Relaxed structures from a DFT study of Ga on Si's site next to Te on Si's site in Si (Fd-3m)

They can include metastable forms, forms that only their symmetry keeps from distorting, and reference structures, such as a clean host or a free molecule. Many lattices were held, and may come from another functional. Learned potentials proposed many of the starting structures, and made any amorphous part.

A supercell with the defect (1 Ga, 214 Si and 1 Te atoms, charge +1), relaxed in r2SCAN:
216
Lattice="16.3327 0 0 0 0 16.3327 0 -16.3327 0" pbc="T T T"
Si 0.68 -15.649 0.679
Si 6.131 -15.649 0.684
Si 11.568 -15.65 0.68
Si 3.404 -12.928 0.681
Si 8.848 -12.929 0.68
Si 14.288 -12.929 0.68
Si 0.68 -10.203 0.685
Si 6.125 -10.208 0.681
Si 11.567 -10.209 0.68
Si 3.404 -7.487 0.681
Si 8.846 -7.487 0.681
Si 14.288 -7.492 0.684
Si 0.68 -4.767 0.68
Si 6.125 -4.765 0.681
Si 11.566 -4.766 0.681
Si 3.405 -2.042 0.68
Si 8.843 -2.042 0.684
Si 14.288 -2.041 0.679
Si 4.768 -14.286 2.038
Si 10.209 -14.288 2.039
Si 15.652 -14.289 2.038
Si 2.045 -11.565 2.038
Si 7.487 -11.568 2.04
Si 12.928 -11.569 2.04
Si 4.765 -8.847 2.041
Si 10.207 -8.847 2.04
Si 15.65 -8.849 2.04
Si 2.042 -6.126 2.039
Si 7.486 -6.125 2.041
Si 12.926 -6.128 2.039
Si 4.766 -3.402 2.039
Si 10.205 -3.404 2.039
Si 15.649 -3.404 2.035
Si 2.045 -0.677 2.035
Si 7.489 -0.677 2.038
Si 12.928 -0.68 2.038
Si 3.405 -15.649 3.394
Si 8.844 -15.649 3.397
Si 14.285 -15.646 3.398
Si 0.676 -12.92 3.394
Si 6.126 -12.928 3.402
Si 11.567 -12.928 3.401
Si 3.404 -10.207 3.402
Si 8.847 -10.208 3.402
Si 14.288 -10.205 3.397
Si 0.684 -7.497 3.392
Si 6.126 -7.487 3.401
Si 11.567 -7.487 3.402
Si 3.408 -4.769 3.397
Si 8.846 -4.765 3.402
Si 14.289 -4.765 3.395
Si 0.68 -2.04 3.386
Si 6.137 -2.045 3.39
Si 11.56 -2.038 3.394
Si 2.052 -14.273 4.745
Si 15.642 -6.149 4.739
Si 2.04 -3.399 4.742
Si 12.914 -3.411 4.747
Si 4.79 -0.669 4.737
Si 15.654 -0.681 4.745
Si 7.489 -14.286 4.76
Si 12.927 -14.287 4.762
Si 4.766 -11.566 4.761
Si 10.208 -11.568 4.762
Si 15.65 -11.557 4.752
Si 2.042 -8.849 4.762
Si 7.486 -8.847 4.762
Si 12.926 -8.849 4.76
Si 4.765 -6.126 4.762
Si 10.206 -6.126 4.761
Si 7.489 -3.402 4.761
Si 10.197 -0.678 4.752
Si 0.652 -15.612 6.093
Si 6.133 -15.649 6.122
Si 11.549 -15.649 6.107
Si 3.403 -12.923 6.124
Si 8.847 -12.928 6.123
Si 14.288 -12.911 6.107
Si 0.68 -10.209 6.122
Si 6.125 -10.207 6.123
Si 11.567 -10.208 6.123
Si 3.407 -7.492 6.12
Si 8.846 -7.487 6.123
Si 14.289 -7.494 6.123
Si 0.703 -4.809 6.08
Si 6.13 -4.769 6.12
Si 11.562 -4.764 6.125
Si 3.45 -2.063 6.078
Si 8.847 -2.042 6.122
Si 14.252 -2.014 6.094
Si 15.522 -3.548 7.345
Si 2.189 -0.548 7.338
Si 4.782 -14.273 7.476
Si 10.205 -14.286 7.484
Si 15.638 -14.259 7.478
Si 2.041 -11.566 7.486
Si 7.489 -11.565 7.482
Si 12.926 -11.566 7.484
Si 15.649 -8.853 7.484
Si 4.765 -8.849 7.485
Si 10.205 -8.849 7.483
Si 2.04 -6.146 7.487
Si 7.488 -6.126 7.485
Si 12.914 -6.142 7.477
Si 4.785 -3.4 7.487
Si 10.205 -3.402 7.486
Si 7.493 -0.677 7.483
Si 12.897 -0.666 7.477
Si 8.849 -15.649 8.847
Si 14.232 -15.595 8.793
Si 0.679 -12.923 8.849
Si 11.547 -12.908 8.848
Si 3.405 -10.209 8.847
Si 8.842 -10.203 8.847
Si 14.288 -10.21 8.848
Si 0.679 -7.502 8.848
Si 6.135 -7.497 8.843
Si 3.447 -4.809 8.825
Si 8.847 -4.767 8.847
Te 0.687 -2.043 8.84
Si 6.141 -2.04 8.848
Si 11.561 -2.041 8.848
Si 3.434 -15.611 8.875
Si 6.134 -12.92 8.851
Si 11.559 -7.495 8.852
Si 14.25 -4.796 8.879
Si 2.049 -14.259 10.223
Si 7.489 -14.289 10.208
Si 12.904 -14.264 10.197
Si 4.775 -11.557 10.21
Si 10.195 -11.556 10.209
Si 15.649 -11.567 10.211
Si 2.044 -8.853 10.211
Si 12.927 -8.85 10.208
Si 7.488 -8.848 10.21
Si 4.788 -6.149 10.218
Si 10.196 -6.136 10.21
Si 15.652 -6.146 10.208
Si 7.492 -3.404 10.211
Si 12.896 -3.412 10.223
Si 4.783 -0.681 10.206
Si 10.206 -0.677 10.21
Si 2.183 -3.547 10.338
Ga 15.45 -0.48 10.41
Si 11.572 -15.653 11.568
Si 0.734 -15.595 11.628
Si 6.13 -15.646 11.575
Si 3.42 -12.911 11.572
Si 8.848 -12.929 11.572
Si 14.291 -12.934 11.569
Si 0.679 -10.21 11.572
Si 6.13 -10.205 11.572
Si 11.567 -10.209 11.572
Si 3.404 -7.494 11.571
Si 8.843 -7.492 11.572
Si 14.283 -7.494 11.577
Si 0.649 -4.796 11.61
Si 6.132 -4.766 11.571
Si 11.548 -4.783 11.573
Si 14.232 -2.1 11.628
Si 3.433 -2.014 11.608
Si 8.848 -2.041 11.572
Si 4.766 -14.287 12.933
Si 10.211 -14.292 12.929
Si 2.043 -11.566 12.934
Si 7.488 -11.569 12.932
Si 12.931 -11.571 12.929
Si 15.652 -8.85 12.933
Si 4.767 -8.849 12.934
Si 10.208 -8.848 12.932
Si 2.05 -6.142 12.946
Si 7.488 -6.128 12.934
Si 12.926 -6.127 12.934
Si 4.781 -3.411 12.946
Si 10.205 -3.403 12.934
Si 7.489 -0.68 12.932
Si 15.663 -14.264 12.957
Si 15.637 -3.412 12.964
Si 2.051 -0.665 12.963
Si 12.904 -0.691 12.955
Si 14.291 -15.653 14.288
Si 3.421 -15.649 14.311
Si 8.848 -15.65 14.292
Si 0.68 -12.908 14.314
Si 6.127 -12.928 14.293
Si 11.569 -12.931 14.291
Si 3.404 -10.208 14.293
Si 8.847 -10.209 14.293
Si 14.288 -10.209 14.293
Si 0.675 -7.495 14.301
Si 6.125 -7.487 14.293
Si 11.566 -7.489 14.294
Si 3.403 -4.764 14.298
Si 8.846 -4.765 14.294
Si 14.287 -4.783 14.312
Si 0.679 -2.04 14.299
Si 6.133 -2.037 14.3
Si 11.547 -2.041 14.313
Si 12.931 -14.292 15.649
Si 2.043 -14.286 15.655
Si 7.488 -14.288 15.651
Si 4.766 -11.568 15.652
Si 10.209 -11.569 15.651
Si 15.651 -11.556 15.665
Si 2.045 -8.849 15.655
Si 7.487 -8.847 15.653
Si 12.928 -8.848 15.652
Si 4.766 -6.126 15.654
Si 10.207 -6.126 15.653
Si 15.65 -6.136 15.664
Si 2.041 -3.402 15.655
Si 7.488 -3.404 15.655
Si 12.926 -3.403 15.655
Si 4.775 -0.678 15.663
Si 10.196 -0.678 15.664
Si 15.65 -0.677 15.654
